Relaxed structures from a DFT study of Cu on Hf's site in HfZrO4 (Pc); polar orthorhombic phase, Hf and Zr in alternate (001) planes

They can include metastable forms, forms that only their symmetry keeps from distorting, and reference structures, such as a clean host or a free molecule. Many lattices were held, and may come from another functional. Learned potentials proposed many of the starting structures, and made any amorphous part.

A supercell with the defect (1 Cu, 23 Hf, 96 O and 24 Zr atoms, charge +2, net moment 5 μB), relaxed in HSE06:
144
Lattice="-5.2731 -10.1022 5.0861 -5.25 5.0511 -10.1482 5.2808 -5.0511 -10.1641" pbc="T T T"
Zr -0.088 -1.202 -17.717
O -1.394 -4.89 -16.477
O -1.371 0.182 -16.477
O -0.702 -2.215 -15.947
Hf 0.19 -3.938 -15.313
Hf -2.45 -6.244 -15.211
Hf -2.428 -1.179 -15.233
O -3.805 -5.222 -13.961
O -1.155 -4.823 -13.962
O -3.826 -0.176 -13.977
O -1.224 0.237 -13.963
O 0.745 -2.81 -13.461
O -4.555 -7.931 -13.42
O -1.918 -7.221 -13.431
O -4.537 -2.854 -13.423
O -1.864 -2.168 -13.421
Zr -2.772 -8.909 -12.683
Zr -5.404 -6.231 -12.676
Zr -0.141 -6.209 -12.705
Zr -2.772 -3.864 -12.675
Zr -0.204 -1.04 -12.652
Zr -2.811 1.216 -12.695
Zr 2.547 -3.969 -12.586
O 1.095 -5.089 -11.538
O -4.021 -10.275 -11.386
O -1.409 -9.915 -11.392
O -4.056 -5.219 -11.407
O -1.457 -4.895 -11.408
O 3.928 -4.891 -11.4
O -4.014 -0.208 -11.417
O -1.417 0.209 -11.401
O -3.331 -7.898 -10.875
O -0.626 -7.252 -10.877
O -5.978 -7.23 -10.859
O -3.353 -2.854 -10.871
O 1.933 -2.845 -10.858
O -0.71 -2.201 -10.912
O -5.979 -2.139 -10.863
O -3.418 2.214 -10.859
Hf 0.2 -3.877 -10.159
Hf -2.47 -11.287 -10.143
Hf -5.08 -8.903 -10.146
Hf 0.117 -8.949 -10.086
Hf -2.444 -6.223 -10.137
Hf -5.083 -3.865 -10.148
Hf -2.419 -1.209 -10.146
Hf -5.013 1.052 -10.091
Cu 2.997 -6.196 -9.838
O 1.512 -5.25 -8.954
O -3.87 -10.299 -8.864
O -1.22 -9.961 -8.875
O -3.81 -5.227 -8.893
O -6.454 -4.865 -8.876
O -1.159 -4.896 -8.889
O 4.102 -4.903 -8.866
O -3.809 -0.202 -8.894
O -6.456 0.16 -8.852
O -1.182 0.167 -8.881
O -1.905 -7.26 -8.364
O -7.208 -2.188 -8.351
O -1.904 -2.197 -8.356
O -2.035 -12.32 -8.345
O 0.701 -7.964 -8.317
O -4.559 -7.919 -8.341
O -7.206 -7.204 -8.325
O -4.553 -2.883 -8.339
O 0.723 -2.897 -8.335
O -4.55 2.162 -8.347
O 3.344 -7.22 -8.238
Zr -0.177 -11.313 -7.58
Zr -2.799 -8.911 -7.585
Zr 2.457 -8.942 -7.58
Zr -5.422 -6.23 -7.601
Zr -0.124 -6.249 -7.62
Zr -8.045 -3.871 -7.594
Zr -2.769 -3.879 -7.605
Zr 2.495 -3.877 -7.625
Zr -5.426 -1.232 -7.593
Zr -0.131 -1.197 -7.599
Zr -2.754 1.182 -7.612
O 1.24 -5.237 -6.361
O -4.031 -0.204 -6.368
O -4.062 -10.255 -6.299
O 1.209 -10.297 -6.337
O -1.424 -9.926 -6.324
O -9.306 -5.266 -6.311
O -4.041 -5.23 -6.333
O -6.675 -4.86 -6.314
O -1.393 -4.872 -6.337
O -1.405 0.191 -6.331
O -0.726 -12.307 -5.8
O -3.358 -7.893 -5.791
O 1.914 -7.921 -5.779
O -6.007 -7.249 -5.79
O -0.717 -7.248 -5.799
O -8.623 -2.863 -5.789
O -3.342 -2.864 -5.779
O 1.915 -2.854 -5.799
O -5.985 -2.2 -5.779
O -0.713 -2.188 -5.792
O -3.379 2.198 -5.81
Hf 0.185 -13.988 -5.077
Hf 0.174 -8.927 -5.07
Hf -7.709 -6.225 -5.051
Hf -2.44 -6.23 -5.083
Hf -5.079 -3.881 -5.063
Hf 0.194 -3.873 -5.093
Hf -2.448 -1.174 -5.077
Hf -2.459 -11.28 -5.049
Hf -5.085 -8.897 -5.027
O -3.825 -10.273 -3.787
O -1.19 -9.915 -3.798
O -9.085 -5.233 -3.788
O -3.83 -5.238 -3.816
O -6.452 -4.868 -3.788
O -1.208 -4.855 -3.81
O -3.819 -0.151 -3.85
O -1.187 0.182 -3.824
O -1.921 -12.285 -3.265
O -7.18 -7.229 -3.256
O -1.924 -7.211 -3.264
O 0.687 -2.862 -3.27
O -4.563 -7.903 -3.248
O -4.523 -2.859 -3.247
O -1.907 -2.158 -3.247
Zr -0.147 -6.244 -2.55
Zr -2.767 -3.874 -2.619
Zr -0.141 -1.124 -2.592
Zr -2.786 -8.908 -2.521
Zr -5.417 -6.212 -2.498
O -4.044 -10.263 -1.242
O -1.421 -9.894 -1.244
O -4.031 -5.096 -1.244
O -1.414 -4.73 -1.215
O -3.381 -7.851 -0.726
O -6.003 -7.222 -0.697
O -3.267 -2.649 -0.634
O -0.769 -2.21 -0.624
Hf -2.456 -11.274 0.006
Hf -5.092 -8.904 0.001
Hf -2.461 -6.202 0.017
O -3.846 -10.269 1.27
O -3.85 -5.233 1.271
O -4.606 -7.931 1.825
